Relaxed surfaces of BiFeO3 (Pna21)

Miller indices refer to the conventional cell with roughly a = 5.3 Å, b = 5.3 Å, c = 9.5 Å. A slab's termination, or an adsorbate's site, needn't be the most stable one. Unless it was free, the lattice is the bulk crystal's, which may come from another functional.

A (110) slab (12 Bi, 12 Fe and 36 O atoms), relaxed in r2SCAN+U:
60
Lattice="7.5496 0 0 0 9.5192 0 0 0 25.6766" pbc="T T F"
Bi 3.998 0.554 7.312
O 1.968 1.836 7.281
O 5.617 1.898 7.261
Bi 0.228 0.585 7.382
O 1.68 8.881 8.498
O 5.549 8.886 8.462
O 7.468 6.483 8.822
O 3.691 6.569 8.859
Fe 1.786 7.125 8.989
Fe 5.574 7.133 8.972
O 0.026 1.809 9.105
Fe 5.693 2.441 9.137
O 3.804 1.609 9.154
Fe 1.935 2.416 9.162
O 1.949 4.241 9.482
O 5.572 4.263 9.494
Bi 3.637 5.144 10.571
Bi 7.394 5.171 10.571
O 1.823 6.723 10.845
O 5.697 6.734 10.834
O 2.007 1.672 11.027
O 5.598 1.715 11.016
Bi 3.84 0.412 11.161
Bi 0.023 0.297 11.396
O 7.516 6.404 12.746
O 5.881 9.035 12.734
O 0.026 1.936 12.798
Fe 1.816 7.174 12.763
Fe 5.673 7.194 12.756
O 1.572 9.011 12.811
O 3.812 1.645 12.931
Fe 1.962 2.414 12.913
Fe 5.655 2.435 12.921
O 2.206 4.251 12.866
O 5.447 4.276 12.942
O 3.752 6.696 12.878
Bi 3.755 5.056 14.281
Bi 7.488 5.171 14.516
O 1.771 6.432 14.65
O 5.73 6.475 14.661
O 1.955 1.964 14.832
O 5.631 1.974 14.843
Bi 0.141 0.384 15.106
Bi 3.934 0.411 15.106
O 1.83 9.001 16.195
O 5.755 9.023 16.183
O 7.524 6.368 16.523
Fe 1.844 7.175 16.515
Fe 5.634 7.2 16.54
O 3.752 6.569 16.571
Fe 1.992 2.365 16.688
Fe 5.754 2.373 16.704
O 0.088 1.809 16.817
O 3.859 1.723 16.855
O 2.098 4.122 17.178
O 5.779 4.126 17.215
Bi 3.55 5.345 18.295
Bi 7.33 5.314 18.364
O 1.81 6.595 18.396
O 5.711 6.658 18.416

A (111) slab (12 Bi, 12 Fe and 36 O atoms), relaxed in r2SCAN+U with the first 24 atoms held:
60
Lattice="7.5496 0 0 3.7714 10.2404 0 0 0 24.9322" pbc="T T F"
O 9.395 7.473 10.628
O 7.628 2.309 10.739
O 5.611 7.543 10.684
O 3.827 2.385 10.779
Fe 5.789 2.944 10.988
Fe 1.922 2.91 11.074
O 5.981 4.677 11.622
O 1.873 4.554 11.932
Bi 4.051 0.325 12.087
Bi 0.136 0.273 12.218
O 3.693 6.762 12.421
O 7.494 6.845 12.445
O 1.926 1.598 12.532
O 5.71 1.687 12.539
Fe 9.399 7.429 12.59
Fe 5.532 7.395 12.675
O 9.448 9.214 13.091
O 5.34 9.091 13.401
Bi 7.414 4.901 13.458
Bi 3.498 4.849 13.589
O 5.623 6.081 14.137
O 3.857 0.917 14.248
O 9.389 6.151 14.193
O 7.605 0.994 14.287
O 3.816 3.989 7.138
O 7.595 3.794 7.305
Fe 2.002 4.346 7.601
Fe 5.617 4.302 7.618
O 9.492 5.954 8.435
O 5.633 5.894 8.521
Bi 7.652 1.907 8.574
Bi 3.801 1.523 8.76
O 7.465 8.185 8.787
O 3.72 8.276 8.853
O 5.705 2.938 8.994
O 1.949 3.011 9.024
Fe 9.321 8.648 9.166
Fe 5.629 8.707 9.169
O 2.03 0.29 9.426
O 5.367 0.197 9.646
Bi 3.662 6.285 9.876
Bi 7.353 6.224 10.009
Fe 2.025 1.528 14.56
Fe 5.732 1.515 14.653
O 2.273 3.285 15.129
O 5.883 3.249 15.284
Bi 4.288 9.187 15.632
Bi 7.952 9.189 15.76
O 7.486 5.403 15.926
O 3.713 5.451 15.9
O 1.962 0.378 16.113
Fe 5.6 6.053 16.14
O 5.63 0.393 16.196
Fe 9.334 6.061 16.227
O 5.716 7.852 16.487
O 9.32 7.833 16.643
Bi 3.512 3.608 16.996
Bi 7.208 3.602 17.021
O 1.822 4.677 17.627
O 5.556 4.731 17.646

A (011) slab (12 Bi, 12 Fe and 36 O atoms), relaxed in r2SCAN+U with the first 20 atoms held:
60
Lattice="5.3408 0 0 0 10.9128 0 0 0 27.2873" pbc="T T F"
Fe 0.116 3.395 11.885
Fe 2.554 8.852 11.885
O 4.09 2.194 12.632
O 3.921 7.65 12.632
O 1.419 2.165 12.683
O 1.251 7.622 12.683
O 0.217 4.92 12.935
O 2.453 10.377 12.935
Bi 0.292 0.303 13.249
Bi 2.379 5.759 13.249
Fe 2.787 2.154 14.098
Fe 5.225 7.611 14.098
O 2.887 3.846 14.851
O 5.124 9.303 14.851
O 4.077 0.947 15.031
O 1.407 0.952 15.023
O 1.263 6.408 15.023
O 3.934 6.404 15.031
Bi 5.049 4.552 15.403
Bi 2.962 10.008 15.403
Fe 2.702 0.352 7.613
Fe 5.303 5.811 7.616
O 3.668 5.192 7.822
O 4.333 10.637 7.817
O 1.125 4.522 8.078
O 1.537 9.978 8.081
O 2.329 1.983 8.284
O 0.335 7.442 8.285
Bi 0.194 2.536 8.675
Bi 2.472 7.993 8.676
Fe 2.66 4.649 9.308
Fe 0 10.103 9.307
O 0.131 0.86 10.189
O 2.514 6.317 10.191
O 4.065 3.495 10.275
O 3.938 8.949 10.275
O 1.403 3.381 10.375
O 1.26 8.841 10.378
Bi 2.816 1.699 10.878
Bi 5.201 7.155 10.879
Fe 0.135 0.664 16.584
Fe 2.536 6.12 16.584
O 3.903 4.931 17.248
O 4.108 10.387 17.248
O 1.171 4.984 17.283
O 1.5 10.44 17.283
O 0.081 2.042 17.84
O 2.589 7.498 17.84
Bi 2.446 3.093 18.122
Bi 0.225 8.55 18.122
Fe 5.218 4.974 18.758
Fe 2.794 10.431 18.758
O 2.961 1.246 19.433
O 5.051 6.703 19.432
O 3.904 3.776 19.631
O 4.108 9.232 19.631
O 1.138 3.747 19.657
O 1.533 9.203 19.657
Bi 5.038 2.035 19.948
Bi 2.974 7.491 19.948

A (010) slab (8 Bi, 8 Fe and 24 O atoms), relaxed in r2SCAN+U:
40
Lattice="5.3408 0 0 0 9.5192 0 0 0 25.0016" pbc="T T F"
O 0.383 4.28 7.359
Bi 2.459 5.257 7.495
Fe 0.21 2.512 7.597
O 1.5 1.504 8.368
O 4.178 1.75 8.431
O 1.285 6.604 8.589
O 3.864 6.609 8.605
O 2.708 4.147 9.271
Fe 2.786 2.283 9.59
Bi 5.183 5.371 9.721
Bi 0.287 0.293 9.938
Fe 2.587 7.238 9.965
O 2.413 9.069 10.241
O 1.302 1.855 11.018
O 3.971 1.86 11.161
O 1.191 6.534 11.192
O 3.895 6.549 11.251
O 5.116 9.053 12.193
Bi 2.926 0.406 12.354
Fe 0.101 2.457 12.481
Fe 5.24 7.217 12.52
Bi 2.414 5.166 12.647
O 0.224 4.294 12.809
O 1.446 1.789 13.75
O 4.15 1.775 13.809
O 1.37 6.619 13.841
O 4.039 6.614 13.984
O 2.928 4.309 14.761
Fe 2.754 2.479 15.037
Bi 5.054 5.053 15.063
Bi 0.158 0.612 15.281
Fe 2.555 7.043 15.412
O 2.633 8.906 15.73
O 1.476 1.85 16.397
O 4.056 1.844 16.413
O 3.841 6.263 16.633
O 1.163 6.509 16.571
Fe 5.13 7.272 17.405
Bi 2.882 0.497 17.507
O 4.958 9.039 17.643
